Relaxed point defects in Mg3N18Hf2Zr7Li12 (C2/m)

Each is one defect in a periodic cell, named by the atoms that it adds and removes. Nearby atoms may have rearranged, and its site needn't be the most stable one. Unless it was free, the lattice is the bulk crystal's, which may come from another functional.

One N vacancy (Hf6Li36Mg9N53Zr21), relaxed in r2SCAN:
125
Lattice="0 9.7435 0 -8.4381 -4.8717 0 -1.8748 -9.7435 15.9974" pbc="T T T"
N -7.491 -3.273 1.344
N -4.673 -1.62 1.344
N -7.515 0 1.342
N -1.89 0 1.347
N -4.673 1.62 1.344
N -7.491 3.273 1.344
N -1.879 3.256 1.344
N -1.879 6.487 1.344
Zr -6.566 -1.621 2.543
Zr -0.934 -1.633 2.515
Hf -3.76 0 2.525
Zr -6.566 1.621 2.543
Zr -0.934 1.633 2.515
Hf -6.642 -4.872 2.622
Zr -3.715 -3.182 2.615
Zr -3.715 3.182 2.615
Hf -0.936 4.872 2.552
N -8.41 -4.872 3.776
N -5.625 -3.27 3.753
N -8.444 -1.613 3.768
N -2.827 -1.625 3.775
N -5.615 0 3.767
N -8.444 1.613 3.768
N -2.827 1.625 3.775
N -5.625 3.27 3.753
N -2.812 4.872 3.755
Li -4.685 -4.872 4.618
Li -7.497 0 4.634
Li -1.87 0 4.637
Li -7.514 -6.526 4.654
Li -7.514 -3.218 4.654
Li -1.85 -3.249 4.655
Li -4.708 -1.605 4.655
Li -4.708 1.605 4.655
Li -1.85 3.249 4.655
Li -8.427 -4.872 5.914
Li -5.623 -3.26 5.912
Li -8.434 -1.611 5.92
Li -2.818 -1.626 5.915
Li -5.633 0 5.921
Li -8.434 1.611 5.92
Li -2.818 1.626 5.915
Li -5.623 3.26 5.912
Li -2.82 4.872 5.912
N -7.499 -6.497 6.776
N -4.687 -4.872 6.778
N -7.499 -3.246 6.776
N -1.875 -3.249 6.776
N -4.69 -1.625 6.776
N -7.5 0 6.781
N -1.875 0 6.771
N -4.69 1.625 6.776
N -1.875 3.249 6.776
Zr -6.563 -8.119 8.003
Zr -3.75 -6.495 8.002
Zr -6.562 -4.872 8.004
Zr -0.938 -4.872 8.005
Zr -3.75 -3.248 8.002
Zr -6.563 -1.625 8.003
Zr -0.937 -1.624 7.998
Zr -3.75 0 8.002
Zr -0.937 1.624 7.998
N -8.438 -8.119 9.219
N -5.625 -6.495 9.22
N -8.439 -4.872 9.217
N -2.813 -4.872 9.22
N -5.625 -3.248 9.22
N -8.438 -1.625 9.219
N -2.812 -1.623 9.218
N -5.624 0 9.22
N -2.812 1.623 9.218
Li -7.501 -9.743 10.095
Li -4.688 -8.118 10.094
Li -7.501 -6.494 10.094
Li -1.874 -6.496 10.094
Li -4.689 -4.872 10.095
Li -7.501 -3.249 10.094
Li -1.874 -3.247 10.094
Li -4.688 -1.625 10.094
Li -1.873 0 10.092
Li -8.437 -8.117 11.359
Li -5.628 -6.492 11.362
Li -8.434 -4.872 11.362
Li -2.814 -4.872 11.358
Li -5.628 -3.252 11.362
Li -8.437 -1.626 11.359
Li -2.813 -1.62 11.359
Li -5.621 0 11.36
Li -2.813 1.62 11.359
N -7.513 -9.743 12.228
N -4.682 -8.129 12.229
N -7.494 -6.485 12.23
N -1.868 -6.485 12.228
N -4.7 -4.872 12.229
N -7.494 -3.258 12.23
N -1.868 -3.258 12.228
N -4.682 -1.615 12.229
N -1.885 0 12.229
Hf -9.375 -9.743 13.439
Zr -6.56 -8.121 13.439
Zr -9.378 -6.494 13.439
Zr -3.75 -6.499 13.438
Zr -9.378 -3.249 13.439
Zr -3.75 -3.244 13.438
Zr -6.56 -1.622 13.439
Hf -6.562 -4.872 13.455
Hf -3.75 0 13.455
N -8.445 -11.354 14.664
N -5.613 -9.743 14.657
N -8.445 -8.133 14.664
N -2.818 -8.13 14.66
N -5.633 -6.482 14.668
N -8.421 -4.872 14.666
N -2.797 -4.872 14.661
N -5.633 -3.261 14.668
N -2.818 -1.614 14.66
Mg -7.531 -12.944 15.963
Mg -7.506 -9.743 15.977
Mg -4.695 -8.113 15.984
Mg -7.531 -6.543 15.963
Mg -1.872 -6.484 15.977
Mg -10.298 -4.872 15.984
Mg -4.62 -4.872 15.962
Mg -1.872 -3.26 15.977
Mg -4.695 -1.631 15.984
